Relaxed structures: Ti2Tl3

Shear strain was applied to Ti2Tl3 between [001] and [010]. The strain is the decrease of the right angle between them, in hundredths of a radian. Only the atoms relaxed in the strained cells.

Ti2Tl3 (Fdd2), +1.2% shear strain between [001] and [010], relaxed in r2SCAN (VASP):
{"group": "Cc", "cell": {"a": 5.529, "b": 10.775, "c": 7.697, "beta": 110.36}, "sites": [["Ti", "4a", 0.0875, 0.1506, 0.4098], ["Ti", "4a", 0.1798, 0.4001, 0.0895], ["Tl", "4a", 0.0264, 0.3104, 0.7106], ["Tl", "4a", 0.3176, 0.0608, 0.7898], ["Tl", "4a", 0.4197, 0.3754, 0.5002]]}

Ti2Tl3 (Fdd2), +1.2% shear strain between [001] and [010], relaxed in PBEsol (VASP):
{"group": "Cc", "cell": {"a": 5.508, "b": 10.55, "c": 7.636, "beta": 110.45}, "sites": [["Ti", "4a", 0.0701, 0.0974, 0.4086], ["Ti", "4a", 0.1645, 0.3471, 0.0919], ["Tl", "4a", 0.226, 0.1865, 0.7906], ["Tl", "4a", 0.325, 0.3751, 0.4998], ["Tl", "4a", 0.4336, 0.0638, 0.2091]]}

Ti2Tl3 (Fdd2), +2.4% shear strain between [001] and [010], relaxed in r2SCAN (VASP):
{"group": "Cc", "cell": {"a": 5.53, "b": 10.775, "c": 7.666, "beta": 109.76}, "sites": [["Ti", "4a", 0.0862, 0.1509, 0.4095], ["Ti", "4a", 0.1808, 0.3998, 0.0893], ["Tl", "4a", 0.0257, 0.3103, 0.7108], ["Tl", "4a", 0.3184, 0.061, 0.79], ["Tl", "4a", 0.4198, 0.3758, 0.5004]]}

Ti2Tl3 (Fdd2), +2.4% shear strain between [001] and [010], relaxed in PBEsol (VASP):
{"group": "Cc", "cell": {"a": 5.508, "b": 10.55, "c": 7.605, "beta": 109.85}, "sites": [["Ti", "4a", 0.0841, 0.1531, 0.4077], ["Ti", "4a", 0.1812, 0.4024, 0.0912], ["Tl", "4a", 0.0233, 0.3134, 0.7096], ["Tl", "4a", 0.3173, 0.064, 0.7911], ["Tl", "4a", 0.4251, 0.3753, 0.5004]]}

Ti2Tl3 (Fdd2), +3.6% shear strain between [001] and [010], relaxed in r2SCAN (VASP) (doubtful):
{"group": "Cc", "cell": {"a": 5.53, "b": 10.775, "c": 7.636, "beta": 109.15}, "sites": [["Ti", "4a", 0.0848, 0.1512, 0.409], ["Ti", "4a", 0.1819, 0.3995, 0.0891], ["Tl", "4a", 0.025, 0.3101, 0.7111], ["Tl", "4a", 0.3192, 0.0613, 0.7902], ["Tl", "4a", 0.4199, 0.3763, 0.5006]]}

Ti2Tl3 (Fdd2), +3.6% shear strain between [001] and [010], relaxed in PBEsol (VASP):
{"group": "Cc", "cell": {"a": 5.509, "b": 10.55, "c": 7.575, "beta": 109.25}, "sites": [["Ti", "4a", 0.0826, 0.1532, 0.4074], ["Ti", "4a", 0.1824, 0.4022, 0.091], ["Tl", "4a", 0.0226, 0.3133, 0.7098], ["Tl", "4a", 0.3181, 0.0643, 0.7912], ["Tl", "4a", 0.4251, 0.3754, 0.5006]]}
